Relaxed point defects in MgSiAl6As8 (P-42m)

Each is one defect in a periodic cell, named by the atoms that it adds and removes. Nearby atoms may have rearranged, and its site needn't be the most stable one. Unless it was free, the lattice is the bulk crystal's, which may come from another functional.

Al in place of one Mg atom (Al145As192Mg23Si24, charge +1), relaxed in r2SCAN:
384
Lattice="11.446 11.446 0 -11.446 11.446 0 0 0 33.7053" pbc="T T T"
Si -2.85 2.858 0.004
Mg -5.719 5.727 0.009
Si -8.588 8.596 0.005
Si -2.862 8.584 0.007
Si 2.864 8.572 0.004
Mg -0.004 11.441 0.009
Mg 5.722 11.446 0
Si -2.874 14.309 0.004
Si 2.861 14.307 0
Mg 0 17.168 0
As 1.526 1.526 1.391
As -1.511 4.2 1.421
As 4.195 4.195 1.391
As 1.522 7.233 1.421
As -4.191 7.255 1.431
As 7.25 7.25 1.41
As -7.246 9.934 1.422
As -1.533 9.913 1.431
As 4.191 9.914 1.415
As 9.917 9.917 1.409
As -4.213 12.967 1.421
As 1.527 12.973 1.412
As 7.254 12.977 1.415
As -1.532 15.637 1.415
As 4.195 15.641 1.412
As 1.531 18.7 1.415
Al 0.005 2.836 2.792
Al -2.859 5.714 2.808
Al 2.886 5.717 2.792
Al -5.731 8.587 2.808
Al 0.008 8.581 2.808
Al 5.731 8.591 2.795
Al 2.86 11.448 2.8
Al 8.576 11.436 2.795
Al -8.61 11.451 2.792
Al -2.864 11.453 2.808
Al -5.729 14.332 2.792
Al 0.002 14.306 2.8
Al 5.721 14.308 2.8
Al -2.855 17.177 2.795
Al 2.862 17.167 2.8
Al -0.01 20.022 2.795
As 1.383 4.339 4.235
As -1.28 7.002 4.19
As 4.396 7.05 4.182
As 1.321 10.125 4.191
As 7.047 10.12 4.199
As -4.444 10.166 4.19
As -7.107 12.829 4.234
As -1.32 12.767 4.191
As 4.402 12.767 4.187
As 10.117 12.772 4.181
As -4.396 15.842 4.181
As 1.321 15.847 4.187
As 7.043 15.847 4.191
As -1.326 18.493 4.199
As 4.401 18.488 4.191
As 1.326 21.563 4.181
Mg -2.862 8.584 5.516
Mg 2.862 8.592 5.546
Mg -2.854 14.307 5.546
Mg 2.861 14.307 5.544
Mg 8.576 14.307 5.546
Mg 2.861 20.021 5.546
Si 0.014 0.014 5.592
Al 2.861 2.86 5.571
Si 5.708 5.707 5.593
Mg 8.584 8.584 5.563
Si 0.001 11.447 5.632
Si 5.72 11.448 5.629
Si 0.002 17.166 5.629
Si 5.721 17.167 5.633
Si 0.02 5.702 5.67
Si -5.744 11.466 5.671
As 1.416 1.416 6.972
As 4.305 4.305 6.972
As -1.372 4.351 7.009
As -4.352 7.094 6.988
As 1.371 7.094 7.009
As 7.056 7.056 6.996
As -7.094 10.073 7.009
As -1.372 10.074 6.988
As 4.358 10.081 7
As 10.112 10.112 6.996
As -4.352 12.816 7.009
As 1.365 12.811 7
As 7.087 12.811 7
As -1.365 15.803 7
As 4.357 15.803 7.001
As 1.365 18.533 7
Al 0.003 2.889 8.416
Al -2.869 5.732 8.41
Al 2.833 5.72 8.416
Al -5.714 8.577 8.41
Al -0.01 8.591 8.41
Al 5.716 8.581 8.398
Al -8.557 11.448 8.416
Al -2.855 11.436 8.41
Al 2.862 11.448 8.403
Al 8.587 11.452 8.398
Al -5.727 14.279 8.416
Al 0.002 14.307 8.403
Al 5.72 14.307 8.403
Al -2.865 17.162 8.398
Al 2.861 17.166 8.403
Al 0.007 20.033 8.398
As -1.445 1.459 9.8
As -4.264 4.263 9.807
As 1.46 4.262 9.832
As -7.183 7.181 9.807
As -1.461 7.183 9.814
As 4.263 7.167 9.8
As -9.987 10.001 9.8
As -4.263 9.985 9.814
As 1.46 9.986 9.807
As 7.187 9.981 9.797
As -7.184 12.906 9.832
As -1.459 12.905 9.807
As 4.264 12.905 9.81
As -4.279 15.708 9.8
As 1.459 15.71 9.81
As -1.465 18.633 9.796
Al -0.001 -0.001 11.193
Al -2.855 2.865 11.249
Al -5.724 5.722 11.189
Al -0.007 5.729 11.202
Al 5.723 5.723 11.193
Al -8.58 8.59 11.249
Al 2.857 8.578 11.249
Al 8.584 8.584 11.25
Al -5.717 11.439 11.202
Al 0 11.446 11.189
Al 5.726 11.443 11.181
Al -2.868 14.303 11.249
Al -0.003 17.171 11.181
Al 2.861 2.861 11.278
Al -2.862 8.584 11.263
Al 2.861 14.307 11.254
As 1.416 1.416 12.634
As -1.419 4.301 12.632
As 4.306 4.306 12.634
As -4.305 7.141 12.629
As 1.421 7.141 12.632
As 7.143 7.143 12.625
As -7.145 10.027 12.632
As -1.419 10.027 12.629
As 4.305 10.02 12.618
As 10.025 10.025 12.625
As -4.304 12.867 12.632
As 1.419 12.865 12.625
As 7.149 12.863 12.618
As 4.303 15.749 12.626
As -1.426 15.751 12.618
As 1.418 18.594 12.618
Al -0.001 2.861 14.046
Al -2.864 5.722 14.041
Al 2.861 5.724 14.046
Al -5.724 8.582 14.041
Al 0.001 8.586 14.041
Al 5.723 8.585 14.038
Al -8.585 11.445 14.046
Al -2.86 11.446 14.041
Al 2.862 11.442 14.033
Al 8.584 11.446 14.038
Al -5.722 14.307 14.046
Al -0.003 14.308 14.033
Al 5.726 14.306 14.033
Al -2.861 17.169 14.038
Al 2.861 17.172 14.033
Al 0 20.03 14.038
As 1.431 4.291 15.448
As -1.432 7.155 15.443
As 4.292 7.156 15.446
As -4.291 10.014 15.443
As 1.434 10.014 15.444
As 7.154 10.014 15.443
As -7.154 12.877 15.448
As -1.432 12.88 15.444
As 4.293 12.875 15.437
As 10.012 12.876 15.446
As -4.29 15.738 15.446
As 1.429 15.739 15.437
As 7.155 15.735 15.444
As -1.432 18.6 15.443
As 4.289 18.601 15.444
As 1.43 21.458 15.446
Al 2.861 14.307 16.847
Al -0.001 -0.001 16.857
Al -2.863 2.861 16.856
Al 2.861 2.861 16.857
Al -0.002 5.724 16.858
Al 5.724 5.724 16.857
Al -8.585 8.583 16.856
Al -2.862 8.584 16.854
Al 2.862 8.585 16.856
Al 8.584 8.584 16.853
Al -5.722 11.444 16.858
Al 0.002 11.448 16.855
Al 5.722 11.446 16.856
Al -2.861 14.308 16.856
Al 0 17.168 16.856
Al 5.721 17.167 16.855
As 1.432 1.432 18.262
As -1.434 4.29 18.262
As 4.29 4.29 18.262
As -4.291 7.155 18.259
As 1.433 7.156 18.262
As 7.156 7.156 18.262
As -7.156 10.012 18.262
As -1.432 10.014 18.259
As 4.29 10.013 18.262
As 10.012 10.012 18.262
As -4.29 12.879 18.262
As 1.435 12.881 18.259
As 7.156 12.878 18.262
As -1.433 15.736 18.262
As 4.288 15.734 18.259
As 1.432 18.602 18.262
Al -0.001 2.861 19.671
Al -2.863 5.723 19.67
Al 2.861 5.723 19.671
Al -5.723 8.583 19.67
Al 0 8.585 19.67
Al 5.723 8.585 19.672
Al -8.585 11.445 19.671
Al -2.861 11.446 19.67
Al 2.862 11.447 19.67
Al 8.584 11.446 19.672
Al -5.723 14.307 19.671
Al 0.001 14.308 19.67
Al 5.722 14.307 19.67
Al -2.861 17.169 19.672
Al 2.861 17.168 19.67
Al -0.001 20.03 19.672
As -1.42 1.419 21.079
As -4.304 4.302 21.077
As 1.42 4.303 21.078
As -7.144 7.142 21.077
As -1.42 7.143 21.077
As 4.303 7.142 21.079
As -10.027 10.026 21.079
As -4.303 10.026 21.077
As 1.42 10.026 21.077
As 7.143 10.026 21.08
As -7.143 12.866 21.078
As -1.42 12.866 21.077
As 4.303 12.865 21.079
As -4.303 15.749 21.079
As 1.419 15.749 21.079
As -1.42 18.589 21.08
Al -0.001 -0.001 22.521
Al -2.862 2.861 22.453
Al 2.861 2.861 22.453
Al -5.723 5.723 22.519
Al 0 5.723 22.52
Al 5.723 5.723 22.521
Al -8.585 8.584 22.453
Al -2.862 8.584 22.452
Al 2.861 8.585 22.453
Al 8.584 8.584 22.455
Al -5.723 11.446 22.52
Al 0 11.446 22.519
Al 5.723 11.446 22.521
Al -2.861 14.307 22.453
Al 2.861 14.307 22.454
Al 0 17.169 22.521
As 1.46 1.459 23.895
As -1.46 4.263 23.895
As 4.263 4.263 23.895
As -4.264 7.182 23.894
As 1.459 7.182 23.895
As 7.182 7.182 23.897
As -7.183 9.986 23.895
As -1.46 9.986 23.894
As 4.263 9.986 23.896
As 9.986 9.986 23.897
As -4.264 12.905 23.895
As 1.459 12.905 23.895
As 7.182 12.906 23.896
As -1.459 15.709 23.896
As 4.264 15.709 23.895
As 1.46 18.628 23.896
Al -0.001 2.861 25.301
Al -2.862 5.723 25.301
Al 2.861 5.723 25.301
Al -5.723 8.583 25.301
Al -0.001 8.585 25.301
Al 5.723 8.585 25.303
Al -8.585 11.445 25.301
Al -2.861 11.446 25.301
Al 2.861 11.447 25.303
Al 8.583 11.445 25.303
Al -5.723 14.307 25.301
Al 0.001 14.307 25.303
Al 5.721 14.307 25.303
Al -2.86 17.169 25.303
Al 2.862 17.167 25.303
Al -0.001 20.029 25.303
As -1.365 1.364 26.705
As -4.359 4.359 26.705
As 1.363 4.359 26.705
As -7.087 7.087 26.705
As -1.366 7.088 26.704
As 4.358 7.088 26.705
As -10.082 10.081 26.705
As -4.358 10.08 26.704
As 1.364 10.082 26.705
As 7.086 10.082 26.709
As -7.087 12.81 26.705
As -1.364 12.81 26.705
As 4.356 12.813 26.708
As -4.358 15.804 26.705
As 1.367 15.801 26.708
As -1.364 18.532 26.709
Si -5.723 5.723 28.077
Si -0.002 5.724 28.074
Si 5.724 5.724 28.073
Si -5.722 11.444 28.074
Si 0 11.446 28.077
Si 5.72 11.448 28.078
Si 11.444 11.444 28.073
Si 0.002 17.166 28.078
Mg -2.863 2.861 28.156
Mg 2.861 2.861 28.154
Mg -8.585 8.583 28.156
Mg -2.862 8.584 28.158
Mg 2.861 8.585 28.156
Mg 8.584 8.584 28.16
Mg -2.861 14.307 28.156
Mg 2.861 14.307 28.168
As 1.321 1.321 29.513
As -1.325 4.403 29.517
As 4.401 4.401 29.514
As -4.401 7.045 29.519
As 1.319 7.047 29.517
As 7.044 7.044 29.52
As -7.043 10.121 29.517
As -1.322 10.124 29.52
As 4.398 10.124 29.52
As 10.124 10.124 29.52
As -4.399 12.765 29.517
As 1.318 12.764 29.527
As 7.045 12.77 29.52
As -1.322 15.844 29.52
As 4.404 15.85 29.527
As 1.324 18.49 29.52
Al -0.002 2.86 30.892
Al -2.863 5.723 30.903
Al 2.861 5.724 30.893
Al -5.723 8.583 30.903
Al -0.001 8.585 30.903
Al 5.722 8.586 30.9
Al -8.586 11.444 30.892
Al -2.861 11.445 30.903
Al 2.86 11.441 30.909
Al 8.582 11.446 30.9
Al -5.722 14.307 30.893
Al -0.004 14.306 30.909
Al 5.727 14.309 30.909
Al -2.86 17.168 30.9
Al 2.863 17.173 30.909
Al 0 20.028 30.9
As -1.527 1.53 32.29
As -4.188 4.197 32.308
As 1.527 4.195 32.285
As 4.192 7.249 32.29
As -7.249 7.258 32.308
As -1.533 7.255 32.296
As -9.916 9.919 32.29
As -4.19 9.913 32.296
As 1.525 9.909 32.308
As 7.25 9.918 32.296
As -7.251 12.973 32.285
As -1.536 12.971 32.308
As 4.194 12.974 32.298
As -4.197 15.638 32.29
As 1.528 15.64 32.298
As -1.528 18.696 32.296
Si 2.861 2.861 33.684
Mg -0.002 5.724 33.688
Mg 5.73 5.73 33.688
Si 8.584 8.583 33.7
Mg -5.722 11.443 33.688
Mg 11.437 11.437 33.688

Mg in place of one Al atom (Al143As192Mg25Si24, charge -1), relaxed in r2SCAN:
384
Lattice="11.446 11.446 0 -11.446 11.446 0 0 0 33.7053" pbc="T T T"
Mg 0 0 0.005
Si -2.861 2.861 0.005
Si 2.861 2.861 0.005
Mg -5.723 5.723 0
Mg 0 5.723 0.003
Mg 5.723 5.723 -0.001
Si -8.585 8.585 0.005
Si -2.861 8.585 0.001
Si 2.864 8.582 0
Si 8.586 8.585 0.005
Mg -5.723 11.446 0.003
Mg 5.723 11.446 0.003
Si -2.864 14.31 0
Si 2.861 14.307 0.001
Mg 0 17.169 0.003
As 1.528 1.528 1.415
As -1.526 4.194 1.411
As 4.197 4.196 1.408
As 7.25 7.249 1.408
As -4.195 7.251 1.408
As 1.53 7.252 1.409
As -7.251 9.919 1.411
As -1.522 9.923 1.398
As 4.194 9.916 1.409
As 9.918 9.918 1.415
As -4.194 12.976 1.409
As 1.523 12.968 1.398
As 7.252 12.972 1.411
As -1.53 15.64 1.409
As 4.195 15.641 1.408
As 1.527 18.697 1.411
Al -0.001 2.861 2.809
Al -2.862 5.723 2.802
Al 2.863 5.722 2.803
Al -5.722 8.584 2.802
Al 0 8.591 2.794
Al 5.724 8.583 2.803
Al -8.584 11.445 2.809
Al -2.855 11.446 2.794
Al 2.855 11.446 2.794
Al 8.585 11.446 2.809
Al -5.723 14.309 2.803
Al 0 14.301 2.794
Al 5.723 14.308 2.802
Al -2.863 17.169 2.803
Al 2.862 17.169 2.802
Al 0.001 20.03 2.809
As -1.32 1.32 4.192
As -4.4 4.399 4.186
As 1.323 4.407 4.188
As -7.046 7.046 4.186
As 4.403 7.043 4.188
As -1.32 7.055 4.173
As -10.125 10.125 4.192
As -4.391 10.126 4.173
As 1.32 10.126 4.184
As 7.039 10.123 4.188
As -7.039 12.768 4.188
As -1.32 12.766 4.184
As 4.391 12.766 4.173
As -4.403 15.849 4.188
As 1.32 15.837 4.173
As -1.322 18.485 4.188
Mg -2.86 8.585 5.543
Mg 2.861 8.585 5.546
Mg -2.861 14.307 5.546
Mg 2.861 14.306 5.543
Si 0 0 5.643
Mg -2.86 2.86 5.557
Mg 2.856 2.855 5.554
Si -5.723 5.723 5.628
Si -0.002 5.739 5.621
Si 5.723 5.723 5.637
Mg -8.585 8.585 5.557
Mg 8.59 8.59 5.554
Si -5.707 11.444 5.621
Si 0 11.446 5.632
Si 5.707 11.448 5.621
Si 0.002 17.153 5.621
As 1.365 1.364 7.008
As -1.36 4.379 6.981
As 4.356 4.356 7.002
As -4.356 7.089 6.993
As 1.368 7.093 6.997
As 7.09 7.089 7.002
As -7.066 10.085 6.981
As -1.366 10.08 7.001
As 4.353 10.077 6.997
As 10.082 10.081 7.008
As -4.352 12.814 6.997
As 1.366 12.811 7.001
As 7.067 12.806 6.981
As -1.368 15.798 6.997
As 4.357 15.802 6.993
As 1.361 18.512 6.981
Al -0.026 2.869 8.394
Al -2.863 5.721 8.4
Al 2.854 5.716 8.409
Al -5.724 8.582 8.4
Al 0.001 8.582 8.405
Al 5.729 8.592 8.409
Al -8.576 11.42 8.394
Al -2.863 11.446 8.405
Al 2.864 11.445 8.405
Al 8.576 11.471 8.394
Al -5.729 14.299 8.409
Al 0 14.309 8.405
Al 5.724 14.309 8.4
Al -2.853 17.175 8.409
Al 2.864 17.17 8.4
Al 0.026 20.022 8.394
As -1.526 1.526 9.739
As -9.919 9.919 9.739
As -4.281 4.281 9.81
As 1.46 4.252 9.811
As -7.165 7.165 9.81
As -1.459 7.181 9.812
As 4.265 7.181 9.806
As -4.264 9.986 9.812
As 1.462 9.984 9.813
As 7.194 9.986 9.812
As -7.193 12.905 9.811
As -1.461 12.907 9.813
As 4.265 12.905 9.812
As -4.264 15.71 9.806
As 1.46 15.71 9.812
As -1.459 18.639 9.811
Mg 0 0 11.152
Al -2.869 2.869 11.223
Al -5.723 5.723 11.183
Al -0.001 5.709 11.185
Al 5.723 5.722 11.19
Al -8.576 8.576 11.223
Al -5.736 11.444 11.185
Al 0 11.446 11.186
Al 5.736 11.447 11.185
Al 0.001 17.182 11.185
Al 2.863 2.862 11.285
Al -2.865 8.58 11.252
Al 2.866 8.58 11.255
Al 8.583 8.583 11.285
Al -2.865 14.311 11.255
Al 2.866 14.311 11.252
As -1.42 4.293 12.628
As 4.316 4.315 12.631
As -4.305 7.141 12.634
As 1.418 7.14 12.626
As 7.131 7.13 12.631
As -7.152 10.026 12.628
As -1.421 10.025 12.627
As 4.306 10.028 12.626
As -4.305 12.863 12.626
As 1.421 12.866 12.628
As 7.152 12.865 12.628
As -1.418 15.751 12.626
As 4.305 15.75 12.634
As 1.42 18.598 12.628
As 1.467 1.466 12.678
As 9.98 9.979 12.678
Al 0.03 2.865 14.04
Al -2.854 5.717 14.03
Al 2.862 5.722 14.038
Al -5.729 8.591 14.03
Al 0 8.581 14.034
Al 5.724 8.583 14.038
Al -2.865 11.446 14.034
Al 2.865 11.446 14.034
Al 8.581 11.416 14.04
Al -8.581 11.475 14.04
Al -5.723 14.308 14.038
Al 0 14.31 14.034
Al 5.729 14.3 14.03
Al -2.862 17.169 14.038
Al 2.855 17.175 14.03
Al -0.029 20.027 14.04
As -1.432 1.431 15.436
As -4.29 4.29 15.444
As -7.156 7.156 15.444
As -1.431 7.154 15.449
As 4.29 7.156 15.45
As -10.014 10.014 15.436
As -4.292 10.014 15.448
As 1.432 10.014 15.444
As -1.432 12.877 15.444
As 4.292 12.877 15.449
As -4.289 15.735 15.45
As 1.432 15.737 15.449
As 1.433 4.31 15.465
As 7.136 10.013 15.465
As -7.135 12.878 15.465
As -1.432 18.581 15.466
Al 0 0 16.838
Al -2.855 2.855 16.841
Al -5.723 5.723 16.846
Al -8.591 8.59 16.842
Al -2.861 8.585 16.849
Al 2.861 14.307 16.849
Al 2.863 2.862 16.85
Al 0.003 5.731 16.863
Al 5.723 5.722 16.854
Al 2.861 8.585 16.853
Al 8.583 8.583 16.85
Al -5.714 11.449 16.863
Al 0 11.446 16.851
Al 5.715 11.443 16.863
Al -2.861 14.306 16.853
Al -0.003 17.16 16.863
As 1.431 1.431 18.26
As -1.436 4.291 18.262
As 4.291 4.291 18.266
As -4.29 7.155 18.261
As 1.434 7.163 18.273
As 7.155 7.155 18.266
As -7.154 10.01 18.263
As -1.432 10.014 18.264
As 4.282 10.012 18.273
As 10.015 10.014 18.26
As -4.282 12.879 18.273
As 1.432 12.878 18.264
As 7.155 12.882 18.262
As -1.433 15.728 18.273
As 4.29 15.736 18.261
As 1.436 18.6 18.263
Al 0 2.861 19.663
Al -2.862 5.722 19.667
Al 2.862 5.723 19.67
Al -5.723 8.583 19.667
Al 0 8.589 19.673
Al 5.723 8.583 19.67
Al -8.584 11.446 19.663
Al -2.857 11.446 19.673
Al 2.857 11.446 19.673
Al 8.585 11.445 19.663
Al -5.723 14.308 19.67
Al 0 14.303 19.673
Al 5.724 14.308 19.667
Al -2.862 17.168 19.67
Al 2.863 17.169 19.667
Al 0 20.03 19.663
As -1.419 1.419 21.076
As -4.304 4.303 21.081
As 1.419 4.302 21.079
As -7.142 7.142 21.081
As -1.421 7.143 21.08
As 4.304 7.142 21.082
As -10.027 10.026 21.076
As -4.302 10.025 21.08
As 1.416 10.03 21.087
As 7.143 10.027 21.079
As -7.143 12.865 21.079
As -1.416 12.862 21.088
As 4.302 12.867 21.08
As -4.304 15.749 21.082
As 1.421 15.748 21.08
As -1.419 18.589 21.079
Al -2.86 2.86 22.45
Al -8.586 8.585 22.45
Al 0 0 22.516
Al 2.861 2.861 22.451
Al -5.723 5.723 22.52
Al 0 5.722 22.518
Al 5.723 5.723 22.521
Al -2.863 8.583 22.453
Al 2.862 8.584 22.452
Al 8.585 8.585 22.451
Al -5.723 11.445 22.518
Al 0 11.446 22.529
Al 5.723 11.446 22.518
Al -2.861 14.307 22.452
Al 2.863 14.309 22.453
Al 0.001 17.169 22.518
As 1.459 1.459 23.895
As -1.46 4.262 23.895
As 4.263 4.262 23.896
As -4.264 7.182 23.898
As 1.459 7.182 23.896
As 7.183 7.183 23.896
As -7.183 9.986 23.895
As -1.462 9.984 23.899
As 4.263 9.987 23.895
As 9.987 9.986 23.895
As -4.263 12.905 23.896
As 1.462 12.908 23.899
As 7.183 12.906 23.895
As -1.459 15.709 23.896
As 4.264 15.71 23.898
As 1.46 18.629 23.895
Al 0 2.861 25.302
Al -2.861 5.722 25.303
Al 2.861 5.722 25.302
Al -5.724 8.585 25.303
Al 0 8.583 25.303
Al 5.723 8.585 25.302
Al -8.585 11.446 25.302
Al -2.863 11.445 25.303
Al 2.863 11.446 25.303
Al 8.585 11.446 25.302
Al -5.723 14.307 25.302
Al 0.001 14.309 25.303
Al 5.724 14.307 25.303
Al -2.861 17.169 25.302
Al 2.861 17.17 25.303
Al 0 20.031 25.302
As -1.365 1.364 26.705
As -4.358 4.358 26.707
As 1.364 4.358 26.705
As -7.088 7.087 26.707
As -1.365 7.087 26.706
As 4.358 7.088 26.704
As -10.081 10.081 26.705
As -4.359 10.08 26.707
As 1.365 10.081 26.705
As 7.088 10.082 26.705
As -7.088 12.81 26.705
As -1.364 12.81 26.705
As 4.359 12.811 26.707
As -4.358 15.804 26.704
As 1.365 15.805 26.706
As -1.364 18.534 26.705
Si 0 0 28.078
Si -5.723 5.723 28.079
Si 0 5.722 28.078
Si 5.723 5.723 28.076
Si -5.724 11.446 28.078
Si 0 11.446 28.078
Si 5.724 11.446 28.078
Si 0 17.17 28.078
Mg -2.861 2.861 28.16
Mg 2.861 2.861 28.159
Mg -8.585 8.585 28.16
Mg -2.862 8.584 28.161
Mg 2.862 8.584 28.159
Mg 8.585 8.585 28.159
Mg -2.862 14.307 28.159
Mg 2.862 14.307 28.161
As 1.322 1.322 29.517
As -1.322 4.4 29.518
As 4.401 4.4 29.516
As -4.401 7.045 29.519
As 1.323 7.044 29.516
As 7.046 7.045 29.515
As -7.046 10.124 29.518
As -1.322 10.124 29.518
As 4.402 10.123 29.516
As 10.124 10.123 29.517
As -4.401 12.769 29.516
As 1.322 12.768 29.518
As 7.046 12.768 29.518
As -1.323 15.847 29.516
As 4.401 15.847 29.519
As 1.322 18.492 29.518
Al 0 2.861 30.905
Al -2.861 5.722 30.905
Al 2.861 5.721 30.904
Al -5.724 8.585 30.905
Al 0 8.583 30.903
Al 5.725 8.585 30.903
Al -8.585 11.446 30.905
Al -2.863 11.446 30.903
Al 2.863 11.446 30.903
Al 8.585 11.446 30.905
Al -5.724 14.307 30.903
Al 0 14.309 30.903
Al 5.724 14.307 30.905
Al -2.861 17.17 30.904
Al 2.861 17.17 30.905
Al 0 20.031 30.905
As -1.528 1.528 32.295
As -4.193 4.193 32.294
As 1.529 4.193 32.294
As -7.253 7.253 32.294
As -1.529 7.251 32.293
As 4.195 7.251 32.29
As -9.917 9.917 32.295
As -4.194 9.917 32.293
As 1.533 9.913 32.289
As 7.253 9.917 32.294
As -7.252 12.975 32.294
As -1.532 12.978 32.289
As 4.195 12.974 32.293
As -4.195 15.641 32.29
As 1.529 15.64 32.293
As -1.529 18.698 32.294
Mg 0 11.446 33.691
